Relaxed structures: amorphous SiO2/HfO2 with an oxide layer of 50% La and 50% Tc

Each slab has the added oxide between SiO2 below and HfO2 above. Learned potentials melted, quenched and relaxed it. DFT then relaxed only its middle, for up to 12 steps.

A slab (Hf24La4O116Si24Tc4), relaxed in r2SCAN:
172
Lattice="10.5 0 0 0 10.5 0 0 0 31" pbc="T T F"
O 7.592 0.254 5.379
O 5.003 0.852 5.37
O 8.409 8.034 5.384
O 10.147 10.115 5.605
O 2.281 0.068 5.656
O 4.732 4.597 5.819
O 7.334 5.437 5.756
O 6.743 2.852 5.925
Si 8.635 9.6 5.907
Si 6.46 1.243 6.04
O 3.147 2.494 6.123
O 2.041 4.934 6.093
Si 3.574 0.929 6.168
O 9.927 5.965 6.189
Si 8.407 6.592 6.215
Si 6.264 4.363 6.375
Si 3.355 4.049 6.508
Si 0.918 10.482 6.554
Si 0.693 5.272 6.96
O 0.814 1.424 7.276
O 8.428 9.501 7.516
O 3.861 0.274 7.644
O 6.341 0.931 7.632
O 0.218 3.897 7.625
O 7.872 6.981 7.707
O 5.873 8.886 7.823
O 0.94 9.397 7.758
O 6.105 4.55 8.006
O 3.555 4.084 8.133
O 1.153 6.205 8.188
Si 7.405 8.448 8.211
Si 5.293 10.36 8.284
Si 0.314 2.493 8.366
O 9.287 2.164 8.759
Si 4.897 4.13 9.047
Si 0.553 9.503 9.342
O 1.245 2.492 9.749
Si 0.754 6.618 9.652
O 0.024 8.036 9.697
O 7.632 8.461 9.784
O 5.293 2.787 9.863
O 5.276 10.357 9.882
O 9.878 10.477 9.879
Si 9.073 1.378 10.179
O 4.515 5.249 10.207
O 1.936 9.73 10.163
O 2.209 6.686 10.304
O 4.526 7.897 10.411
O 7.496 1.304 10.542
O 10.175 5.733 10.487
Si 3.729 6.547 10.76
Si 6.398 2.426 11.044
Si 5.045 9.292 11.077
O 7.287 3.782 11.173
O 6.937 6.368 11.302
Si 7.482 7.888 11.269
O 9.872 2.088 11.415
Si 0.997 2.325 11.41
Si 2.301 9.995 11.723
Si 9.751 6.339 11.945
O 6.392 8.911 11.909
O 1.692 0.951 12.038
O 8.951 7.764 11.977
O 3.902 9.972 11.976
Si 7.239 5.028 12.196
O 5.593 2.106 12.426
O 1.479 3.499 12.409
O 3.431 6.467 12.384
O 1.821 8.726 12.646
O 8.823 5.235 12.713
O 0.666 6.417 12.723
Si 2.078 7.188 13.111
O 6.166 4.824 13.327
O 7.877 1.303 13.359
La 4.04 4.164 13.736
O 5.665 10.266 13.991
Tc 6.412 1.244 14.19
La 0.435 4.434 14.46
O 2.255 6.717 14.61
O 5.203 2.568 14.973
O 9.877 6.78 15.058
O 4.685 6.101 15.172
O 9.56 2.569 15.39
O 2.223 3.868 15.532
O 0.733 9.317 15.48
O 3.552 8.829 15.596
O 8.489 9.044 15.815
O 6.997 1.143 15.856
Tc 9.958 8.255 15.946
Tc 3.818 7.2 16.161
Hf 5.717 2.524 17.037
O 7.692 3.316 17.031
Tc 9.358 2.742 17.117
O 2.483 6.649 17.096
La 2.543 10.351 17.217
O 10.267 4.192 17.293
O 10.416 1.286 17.422
O 4.961 7.544 17.43
O 4.61 0.932 17.499
O 4.639 4.081 17.551
O 10.307 7.828 17.583
La 2.153 4.307 17.936
O 8.882 2.273 19.019
O 1.275 9.952 19.001
O 6.234 2.468 19.081
O 3.74 9.492 19.22
O 8.772 6.2 19.3
O 6.271 9.488 19.292
O 3.674 5.97 19.362
O 6.144 5.95 19.394
O 3.725 2.485 19.451
O 1.073 2.621 19.503
O 9.225 9.491 19.532
Hf 5.091 0.686 19.605
O 0.998 5.799 19.576
Hf 5.152 7.736 19.621
Hf 10.327 0.822 19.65
Hf 4.968 4.288 19.656
Hf 10.135 7.496 19.665
Hf 7.711 2.568 20.804
Hf 2.374 9.545 20.799
Hf 7.673 9.505 20.843
Hf 2.414 2.339 20.918
Hf 7.633 5.91 20.859
Hf 2.404 6.2 20.883
O 6.531 0.802 21.029
O 1.219 7.916 20.96
O 6.347 4.11 21.1
O 6.518 7.767 21.091
O 1.192 0.677 21.204
O 3.772 7.808 21.249
O 3.769 0.686 21.269
O 9.027 0.891 21.297
O 3.392 4.275 21.258
O 8.876 4.206 21.355
O 9.002 7.692 21.381
O 2.554 2.507 22.985
O 7.803 2.51 22.996
O 2.552 6.011 22.989
O 7.799 6.013 23.002
O 2.55 9.502 22.985
O 7.798 9.506 22.998
O 5.083 2.506 23.186
O 10.33 2.508 23.19
O 5.082 6.006 23.183
O 10.328 6.008 23.19
O 5.079 9.504 23.191
O 10.326 9.503 23.194
Hf 3.97 0.754 23.468
Hf 9.218 0.755 23.48
Hf 3.968 4.255 23.468
Hf 9.216 4.256 23.483
Hf 3.965 7.754 23.471
Hf 9.212 7.756 23.485
Hf 1.308 2.504 24.573
Hf 6.553 2.505 24.58
Hf 1.303 6.005 24.576
Hf 6.547 6.005 24.583
Hf 1.306 9.502 24.575
Hf 6.551 9.504 24.583
O 2.601 0.752 24.939
O 2.601 4.251 24.942
O 2.601 7.757 24.949
O 0.161 0.756 25.003
O 5.406 0.756 25.002
O 7.848 0.757 24.951
O 0.16 4.258 25.004
O 5.404 4.258 25
O 7.848 4.253 24.957
O 0.159 7.752 25.007
O 5.404 7.752 25.002
O 7.848 7.76 24.963

A slab (Hf24La4O116Si24Tc4), relaxed in r2SCAN:
172
Lattice="10.5 0 0 0 10.5 0 0 0 31" pbc="T T F"
O 1.678 7.81 5.303
O 2.26 10.498 5.536
O 1.025 2.388 5.746
O 1.518 5.007 5.801
O 9.948 6.637 5.769
O 4.038 8.484 5.955
O 7.526 5.428 6.074
Si 1.042 6.544 6.085
Si 2.509 8.99 6.061
Si 2.102 1.363 6.411
O 3.497 2.172 6.401
O 5.216 6.1 6.436
O 5.747 3.474 6.476
Si 0.705 3.779 6.521
O 9.637 4.157 6.494
O 5.687 0.768 6.561
Si 9.001 5.64 6.623
Si 6.244 4.941 6.922
Si 4.978 2.168 7.016
Si 4.938 7.596 6.964
O 6.199 8.6 7.236
O 2.074 9.091 7.614
O 1.365 6.654 7.684
Si 6.011 10.142 7.703
O 1.629 1.094 7.96
O 0.963 3.523 8.123
O 8.922 6.267 8.115
O 4.189 7.248 8.332
O 7.383 0.137 8.37
O 9.574 1.588 8.419
O 6.573 4.87 8.529
Si 1.471 7.997 8.609
O 4.911 2.234 8.659
O 4.709 10.22 8.728
Si 0.591 2.062 8.763
O 10.448 8.305 9.036
Si 8.236 1.189 9.238
Si 9.399 7.15 9.346
O 7.519 2.611 9.47
Si 4.561 1.023 9.718
Si 6.761 3.959 9.849
Si 3.948 7.315 9.929
O 2.332 7.728 9.968
O 8.06 7.518 10.209
O 0.554 2.199 10.407
O 3.179 1.152 10.469
O 8.592 0.361 10.578
O 4.015 5.857 10.617
O 9.986 6.167 10.598
O 5.438 3.701 10.736
O 7.602 4.954 10.817
O 4.892 8.29 10.792
O 5.749 0.977 10.851
Si 8.42 6.244 11.194
Si 4.682 4.781 11.708
Si 10.254 2.492 11.879
O 8.82 3.114 11.986
Si 8.718 0.161 12.173
O 3.335 4.153 12.342
La 1.774 6.003 12.403
Si 4.797 8.415 12.449
Si 5.774 0.778 12.457
La 2.683 1.907 12.503
O 10.105 0.943 12.551
O 8.753 9.111 12.64
O 0.875 3.302 12.699
O 5.681 5.288 12.819
O 8.346 6.538 12.758
O 4.754 10.038 12.756
O 7.345 0.719 12.894
O 3.503 7.614 12.908
O 6.276 8.087 13.07
O 5.129 1.957 13.387
Si 7.837 7.99 13.403
La 7.412 4.004 13.642
O 0.571 6.381 14.111
O 2.799 0.42 14.669
O 0.627 9.01 14.805
O 8.214 7.86 14.96
O 8.686 4.945 15.168
O 6.184 9.95 15.408
O 10.214 2.339 15.485
Hf 9.741 6.495 15.499
La 4.795 1.605 15.738
O 6.423 3.178 15.748
Tc 1.867 9.766 15.674
O 2.446 2.835 15.835
O 2.936 8.64 16.348
Tc 0.847 3.064 16.481
O 0.555 4.74 16.451
O 8.728 9.721 16.702
Tc 7.11 9.333 16.751
O 1.174 0.164 16.939
Si 6.698 3.664 17.293
O 10.329 7.181 17.324
O 6.725 7.762 17.363
O 7.152 5.16 17.617
O 3.523 1.569 17.931
O 7.619 2.508 17.989
O 5.207 3.412 17.985
O 6.458 10.414 17.995
O 0.64 2.537 18.151
O 4.849 5.751 18.978
O 9.084 0.273 19.166
Hf 7.042 6.364 19.213
Hf 0.047 7.037 19.194
O 4.286 10.055 19.315
Hf 7.388 1.207 19.44
O 9.169 5.46 19.393
O 8.499 7.911 19.434
O 1.909 8.242 19.41
O 1.766 5.724 19.484
Tc 3.568 1.168 19.573
O 1.831 0.539 19.653
Hf 10.399 1.497 19.904
Hf 4.952 4.009 19.907
Hf 3.508 6.958 19.892
O 5.343 1.791 20.029
O 5.571 7.81 20.057
O 3.108 2.925 20.289
O 6.818 4.433 20.343
O 8.522 2.364 20.619
O 0.231 3.284 20.776
Hf 8.893 4.38 20.989
Hf 1.732 4.518 21.067
O 10.467 8.312 21.089
Hf 1.693 9.436 21.076
Hf 5.118 9.402 21.116
O 7.091 10.057 21.157
O 3.625 5.466 21.338
Hf 8.493 8.387 21.335
O 7.597 6.53 21.443
O 3.567 0.362 21.537
O 3.428 8.256 21.471
O 0.259 0.441 21.568
O 0.106 5.639 21.618
O 1.879 4.462 23.187
O 5.381 4.463 23.189
O 8.881 4.464 23.191
O 1.881 9.713 23.176
O 5.378 9.715 23.177
O 8.881 9.718 23.175
O 1.88 1.739 23.371
O 5.38 1.739 23.374
O 8.88 1.744 23.372
O 1.881 6.987 23.382
O 5.381 6.987 23.38
O 8.881 6.989 23.37
Hf 0.129 0.624 23.658
Hf 3.629 0.623 23.657
Hf 7.13 0.626 23.657
Hf 0.129 5.872 23.671
Hf 3.63 5.873 23.672
Hf 7.131 5.872 23.672
Hf 1.88 3.205 24.767
Hf 5.38 3.205 24.769
Hf 8.88 3.205 24.77
Hf 1.881 8.461 24.763
Hf 5.381 8.462 24.763
Hf 8.881 8.46 24.758
O 0.131 4.498 25.143
O 3.629 4.498 25.142
O 7.129 4.498 25.145
O 0.129 9.751 25.129
O 3.628 9.752 25.13
O 7.127 9.751 25.126
O 0.13 2.056 25.189
O 3.628 2.056 25.187
O 7.13 2.056 25.191
O 0.126 7.311 25.193
O 3.631 7.311 25.195
O 7.134 7.312 25.192

A slab (Hf24La4O116Si24Tc4), relaxed in r2SCAN:
172
Lattice="10.5 0 0 0 10.5 0 0 0 31" pbc="T T F"
O 0.426 2.668 5.215
O 3.056 2.138 5.337
O 5.72 2.302 5.28
O 8.345 2.953 5.367
O 6.562 4.777 5.845
Si 6.883 3.196 5.975
Si 4.426 1.811 6.128
Si 9.728 3.36 6.075
Si 1.737 2.535 6.17
O 10.031 4.957 6.2
O 4.343 6.039 6.17
O 3.531 8.483 6.248
O 1.696 6.511 6.348
O 4.562 0.267 6.504
Si 3.181 6.99 6.75
O 1.871 3.975 6.939
Si 5.746 5.693 6.894
Si 0.891 5.282 7.04
O 1.403 1.349 7.247
O 6.633 6.939 7.382
Si 4.098 9.515 7.371
O 4.299 2.592 7.551
O 6.863 2.815 7.57
O 9.836 2.84 7.63
O 9.449 0.381 8.104
Si 0.095 1.511 8.202
O 5.412 4.876 8.256
O 5.341 8.984 8.26
Si 5.512 3.273 8.37
O 3.284 7.019 8.384
O 7.892 8.933 8.432
O 2.936 9.624 8.522
O 0.522 5.616 8.579
Si 6.588 8.017 8.586
Si 8.573 10.136 9.191
Si 2.882 8.259 9.406
O 0.323 1.724 9.84
O 1.356 7.925 9.804
O 7.609 0.7 9.926
O 5.369 2.888 9.92
Si 0.705 6.44 9.931
O 6.582 7.179 9.986
O 9.475 9.4 10.297
O 9.735 6.649 10.558
O 3.81 8.482 10.686
O 1.631 5.603 10.959
Si 0.809 1.609 11.39
O 2.312 2.199 11.406
O 6.003 9.938 11.425
Si 7.119 0.618 11.484
Si 5.702 3.304 11.453
O 6.162 4.872 11.453
Si 6.502 6.474 11.466
Si 9.701 9.731 11.835
O 0.674 10.495 11.835
O 6.758 2.145 11.919
Si 4.848 8.87 11.895
Si 9.451 6.799 12.142
O 8.445 0.119 12.344
O 7.883 6.591 12.319
O 5.478 7.415 12.284
O 4.458 3.141 12.482
Si 1.522 5.709 12.595
O 9.902 8.334 12.647
O 0.097 2.256 12.742
Si 2.887 2.946 12.752
O 10.393 5.738 12.905
O 2.218 4.363 13.124
O 4.046 9.55 13.079
O 2.152 7.031 13.191
La 2.024 9.175 13.71
O 6.194 0.403 14.007
O 2.365 1.992 13.978
Si 0.719 1.874 14.27
O 0.478 0.306 14.66
O 4.566 6.504 15.167
O 0.223 6.263 15.471
Tc 6.719 0.438 15.597
O 0.185 2.627 15.59
O 8.271 10.17 15.733
O 6.874 2.119 16.076
O 1.572 8.672 16.166
O 3.358 1.03 16.341
O 7.011 7.105 16.348
Tc 5.567 6.24 16.489
O 5.63 10.101 16.569
O 5.926 4.521 16.662
Tc 0.628 7.317 16.708
O 2.992 3.656 16.896
La 10.237 0.302 16.953
O 9.686 8.026 17.312
Tc 3.341 2.155 17.586
La 0.222 3.808 17.735
Hf 7.2 3.292 17.847
O 8.624 4.606 17.769
O 1.467 6.347 17.868
O 4.744 6.74 17.916
O 1.577 1.574 18.039
O 8.753 1.844 17.96
O 5.072 2.063 18.07
La 8.571 6.625 19.528
O 3.19 2.631 19.572
O 6.54 5.142 19.638
O 10.356 0.086 19.719
O 6.956 2.634 19.734
O 6.623 7.877 19.713
O 0.154 5.185 19.765
O 0.126 7.876 19.752
O 3.316 7.856 19.85
O 3.411 0.182 19.899
O 6.88 0.157 19.909
O 10.415 2.615 19.856
O 3.332 5.324 19.917
Hf 5.033 6.66 20.14
Hf 5.167 1.293 20.186
Hf 1.586 1.355 20.227
Hf 8.66 1.366 20.17
Hf 1.673 6.664 20.256
Hf 6.864 9.145 21.329
Hf 10.358 9.16 21.326
Hf 3.361 3.997 21.385
Hf 10.351 4.008 21.401
Hf 6.879 4.059 21.352
O 8.61 8.127 21.414
Hf 3.365 9.205 21.384
O 5.086 2.825 21.459
O 1.675 2.82 21.624
O 8.6 2.811 21.583
O 8.591 5.306 21.695
O 5.082 8.064 21.672
O 1.58 0.084 21.793
O 5.125 0.096 21.825
O 8.692 0.114 21.797
O 5.143 5.36 21.831
O 1.635 8.065 21.752
O 1.608 5.353 21.872
O 3.37 4.208 23.494
O 6.878 4.206 23.498
O 10.368 4.208 23.497
O 3.369 9.46 23.488
O 6.873 9.455 23.489
O 10.368 9.46 23.487
O 3.372 1.486 23.683
O 6.871 1.483 23.679
O 10.368 1.487 23.681
O 3.368 6.733 23.691
O 6.87 6.732 23.69
O 10.366 6.734 23.689
Hf 1.618 0.372 23.968
Hf 5.12 0.37 23.971
Hf 8.619 0.366 23.967
Hf 1.616 5.619 23.98
Hf 5.119 5.621 23.981
Hf 8.618 5.615 23.984
Hf 6.872 2.948 25.077
Hf 3.371 2.955 25.076
Hf 10.368 2.951 25.077
Hf 3.366 8.209 25.074
Hf 6.869 8.206 25.076
Hf 10.367 8.207 25.073
O 1.615 9.5 25.44
O 5.115 9.501 25.446
O 8.619 9.498 25.445
O 1.619 1.805 25.496
O 5.123 1.805 25.499
O 8.617 1.8 25.497
O 1.62 4.246 25.451
O 5.118 4.247 25.451
O 8.62 4.243 25.459
O 1.616 7.058 25.504
O 5.118 7.061 25.503
O 8.616 7.056 25.507

A slab (Hf24La4O116Si24Tc4), relaxed in r2SCAN:
172
Lattice="10.5 0 0 0 10.5 0 0 0 31" pbc="T T F"
O 8.34 2.939 5.119
O 9.342 5.638 5.358
O 2.795 9.296 5.549
O 4.373 0.968 5.707
O 0.444 3.66 5.717
O 0.24 7.899 5.682
Si 9.357 4.074 5.805
O 2.63 5.498 5.823
O 7.881 7.636 6.079
O 5.598 9.187 6.129
O 5.832 3.13 6.247
Si 9.432 7.019 6.226
O 2.979 3.093 6.324
Si 4.148 9.952 6.254
Si 1.805 4.212 6.449
O 5.072 6.774 6.416
Si 1.552 8.604 6.422
Si 7.42 2.819 6.527
Si 4.413 2.364 6.555
Si 6.339 7.835 6.693
Si 3.541 6.37 6.871
O 8.438 3.956 7.203
O 2.469 7.542 7.286
O 0.802 9.751 7.285
O 7.462 1.465 7.46
O 9.897 6.681 7.766
O 3.784 10.035 7.847
O 1.189 4.68 7.905
O 4.423 2.023 8.144
O 3.766 5.393 8.146
O 6.7 7.83 8.271
Si 0.62 0.262 8.525
O 9.77 1.144 8.511
O 1.883 1.278 8.525
Si 3.447 0.871 8.708
Si 0.252 5.694 8.766
Si 8.202 1.289 8.915
O 9.752 4.847 9.685
Si 4.115 5.214 9.705
O 7.566 0.082 9.833
O 1.036 6.697 9.808
Si 6.39 7.244 9.765
O 7.915 2.584 9.888
O 0.888 9.982 9.937
O 4.911 6.614 10.014
O 4.034 0.381 10.07
O 7.493 6.12 10.073
O 5.089 4.003 10.224
O 2.739 4.787 10.463
Si 8.806 5.557 10.796
O 6.575 8.408 10.847
Si 6.993 9.899 11.225
Si 0.757 6.916 11.409
Si 7.855 2.954 11.481
Si 1.288 9.906 11.513
Si 4.15 0.549 11.633
O 9.655 6.682 11.589
Si 4.918 3.441 11.759
O 8.43 4.409 11.832
O 1.104 8.385 11.923
O 5.656 0.027 11.96
O 4.031 2.104 11.981
Si 2.456 4.613 12.082
O 2.756 10.353 12.113
O 6.394 2.992 12.185
O 0.238 0.36 12.281
O 8.741 1.902 12.27
O 8.176 9.887 12.345
O 1.652 5.989 12.395
O 1.601 3.387 12.626
O 4.044 4.534 12.62
Si 9.21 0.502 12.917
La 1.049 1.96 14.265
O 9.553 0.747 14.441
O 1.725 9.858 14.715
O 3.427 1.781 15.034
O 9.964 3.779 15.207
O 8.742 8.312 15.376
O 7.985 2.315 16.083
O 7.81 5.185 16.131
O 5.232 3.382 16.205
O 2.057 3.513 16.242
Tc 1.952 9.352 16.341
Tc 3.639 2.695 16.504
Tc 8.78 3.804 16.458
O 1.342 7.726 16.629
O 3.609 9.395 16.675
Tc 8.132 8.418 16.924
O 6.547 7.735 16.958
O 1.153 0.014 17.294
O 8.074 10.093 17.4
O 3.891 1.372 17.583
La 5.752 5.455 17.744
La 6.505 1.523 17.841
O 9.969 4.007 17.797
La 1.783 5.585 17.768
O 9.137 7.48 17.979
O 3.679 3.968 18.114
O 3.766 6.806 18.111
O 7.526 3.601 18.259
O 10.324 5.653 19.747
O 7.502 1.408 19.794
O 5.004 2.002 19.822
O 7.729 5.721 19.832
O 5.004 9.135 19.83
O 10.006 2.021 19.922
Hf 9.081 3.943 19.873
O 5.058 5.402 19.916
O 10.273 9.045 19.928
O 2.521 9.059 19.915
O 2.465 1.999 20.033
O 2.472 5.475 19.979
O 7.771 8.983 19.987
Hf 3.824 7.386 20.077
Hf 9.096 0.191 20.349
Hf 3.749 0.269 20.312
Hf 3.772 3.706 20.272
Hf 9.075 7.339 20.261
Hf 6.403 1.981 21.434
Hf 1.028 2.092 21.437
Hf 6.444 5.494 21.428
Hf 1.183 9.012 21.449
Hf 6.375 9.018 21.425
O 10.474 3.866 21.518
Hf 1.127 5.557 21.483
O 5.306 7.264 21.536
O 7.803 3.703 21.593
O 5.242 0.285 21.715
O 5.258 3.707 21.709
O 0.008 7.276 21.725
O 0.055 0.288 21.752
O 2.563 7.283 21.843
O 2.566 0.208 21.925
O 2.501 3.778 21.919
O 7.813 7.235 21.917
O 7.828 0.244 21.956
O 1.408 2.007 23.57
O 6.66 2.007 23.56
O 1.41 5.506 23.571
O 6.661 5.506 23.56
O 1.408 9.009 23.571
O 6.659 9.008 23.561
O 3.934 2.002 23.765
O 9.187 2.004 23.76
O 3.935 5.502 23.763
O 9.188 5.504 23.758
O 3.934 9.003 23.765
O 9.186 9.002 23.762
Hf 8.073 0.253 24.045
Hf 8.073 3.753 24.045
Hf 8.074 7.253 24.045
Hf 2.821 0.253 24.057
Hf 2.821 3.752 24.057
Hf 2.823 7.252 24.055
Hf 5.41 2.002 25.147
Hf 5.41 5.502 25.146
Hf 5.41 9.001 25.147
Hf 0.156 2.002 25.153
Hf 0.156 5.502 25.152
Hf 0.156 9.002 25.153
O 1.451 0.256 25.529
O 6.703 0.255 25.517
O 1.451 3.753 25.528
O 6.703 3.755 25.515
O 1.451 7.255 25.527
O 6.702 7.254 25.515
O 4.264 0.252 25.578
O 9.51 0.253 25.573
O 4.263 3.752 25.578
O 9.509 3.754 25.574
O 4.263 7.251 25.578
O 9.509 7.251 25.575

A slab (Hf24La4O116Si24Tc4), relaxed in r2SCAN:
172
Lattice="10.5 0 0 0 10.5 0 0 0 31" pbc="T T F"
O 6.88 1.986 5.317
O 9.453 3.037 5.307
O 0.9 5.006 5.411
O 8.8 5.603 5.532
O 7.811 8.13 5.553
O 8.746 0.333 5.69
O 3.539 5.602 5.709
O 6.226 5.941 5.811
Si 8.409 1.913 5.893
Si 9.922 4.499 5.927
O 1.839 7.519 5.921
O 4.389 0.881 5.97
O 4.967 3.49 6.016
Si 5.539 1.998 6.24
Si 2.026 5.938 6.174
Si 7.684 6.596 6.154
O 10.185 8.838 6.24
O 2.057 10.131 6.222
Si 4.941 5.082 6.327
Si 8.664 9.329 6.301
Si 1.22 8.806 6.664
Si 3.386 0.126 7.011
O 8.416 2.32 7.464
O 10.035 4.465 7.556
O 3.985 9.291 7.697
O 5.978 1.661 7.786
O 1.813 5.718 7.775
O 7.998 6.759 7.768
O 8.048 9.364 7.821
O 4.933 5.23 7.931
O 3.024 1.074 8.255
O 1.264 8.725 8.286
O 1.68 3.224 8.353
Si 0.859 4.606 8.47
O 5.887 7.891 8.48
Si 7.259 2.281 8.58
Si 7.469 8.053 8.62
Si 4.512 8.521 8.998
Si 2.824 2.387 9.113
O 6.741 3.697 9.172
Si 5.276 4.397 9.265
O 9.982 10.342 9.308
O 4.149 3.244 9.411
Si 0.281 8.914 9.531
O 3.609 7.314 9.585
O 9.959 7.52 9.699
O 7.872 1.401 9.822
O 0.686 4.919 10.036
O 7.637 8.072 10.214
O 4.595 9.559 10.303
Si 9.265 0.804 10.407
O 2.352 1.825 10.545
O 5.201 5.403 10.53
O 10.223 2.063 10.858
Si 4.062 6.488 10.918
Si 8.824 7.144 10.874
O 0.86 9.137 11.038
O 8.41 5.647 11.116
Si 1.287 5.138 11.543
O 2.784 5.718 11.482
Si 1.185 2.132 11.584
O 9.174 10.46 11.803
Si 4.467 9.206 11.891
O 4.612 7.591 12.005
O 1.315 3.608 12.232
O 9.221 7.945 12.242
Si 10.187 9.216 12.208
O 6.853 2.218 12.51
O 0.309 5.909 12.515
O 5.752 10.012 12.636
O 3.175 9.715 12.714
O 1.424 1.19 12.861
La 9.016 4.455 12.985
Tc 6.129 1.073 13.513
O 0.567 9.377 13.533
O 4.414 4.716 13.646
Si 1.914 10.287 13.589
O 4.668 1.695 14.044
O 7 5.258 14.091
O 9.744 2.767 14.492
O 7.187 0.889 14.841
O 9.527 6.14 14.778
Tc 5.453 5.249 14.873
O 1.66 4.971 14.994
O 2.186 0.259 15.075
La 1.707 2.54 15.221
O 4.804 6.743 15.408
Tc 0.556 6.189 15.54
O 1.284 7.733 15.484
Hf 8.985 1.808 16.122
O 5.301 3.95 16.058
O 9.627 0.037 16.423
O 6.958 6.184 16.765
O 0.203 2.526 17
O 5.014 1.399 17.174
O 0.185 5.91 17.177
O 5.499 8.872 17.279
O 7.87 2.737 17.43
O 2.779 2.799 17.526
La 0.778 9.339 17.454
O 3.179 9.973 17.486
O 3.764 5.594 17.721
Hf 5.475 6.833 17.796
Hf 4.584 3.617 18.049
Tc 4.79 10.362 17.977
La 8.448 5.764 18.527
O 6.947 0.239 18.625
Hf 1.22 2.57 18.7
O 9.57 8.308 18.822
O 6.082 5.024 18.921
O 1.121 0.592 19.045
O 1.537 7.557 19.105
O 1.128 4.542 19.201
O 6.904 7.656 19.203
Hf 7.613 2.11 19.341
O 5.6 2.599 19.363
Hf 2.67 5.961 19.464
O 4.581 10.382 19.648
O 9.099 3.652 19.692
Hf 8.091 9.443 19.669
O 4.282 7.204 19.761
O 9.061 0.833 19.875
O 3.783 4.216 20.028
O 9.534 6.159 20.664
Hf 0.289 7.777 20.74
Hf 5.663 4.126 20.837
Hf 0.277 0.445 20.922
Hf 0.004 4.425 20.912
Hf 5.785 7.667 20.924
O 0.96 2.473 20.96
O 9.515 9.302 21.181
O 7.032 2.728 21.316
O 1.597 5.991 21.316
O 6.837 9.31 21.28
O 1.542 9.42 21.335
O 6.592 5.908 21.369
O 0.335 0.712 22.985
O 5.586 0.714 22.989
O 0.334 4.207 22.981
O 5.585 4.212 22.989
O 0.333 7.71 22.981
O 5.585 7.712 22.988
O 2.866 0.71 23.18
O 8.116 0.716 23.183
O 2.865 4.213 23.176
O 8.114 4.214 23.183
O 2.864 7.711 23.181
O 8.114 7.715 23.188
Hf 1.75 2.461 23.462
Hf 7 2.465 23.472
Hf 1.752 5.96 23.463
Hf 7.002 5.964 23.473
Hf 1.752 9.461 23.465
Hf 7.003 9.465 23.471
Hf 4.338 0.711 24.572
Hf 9.589 0.714 24.572
Hf 4.336 4.211 24.572
Hf 9.59 4.211 24.57
Hf 4.339 7.71 24.573
Hf 9.592 7.712 24.573
O 0.388 2.462 24.941
O 5.636 2.461 24.949
O 0.388 5.96 24.938
O 5.636 5.963 24.948
O 0.388 9.457 24.941
O 5.636 9.461 24.945
O 3.193 2.464 24.988
O 8.445 2.465 24.997
O 3.193 5.961 24.994
O 8.447 5.962 24.999
O 3.194 9.462 24.994
O 8.446 9.468 24.998
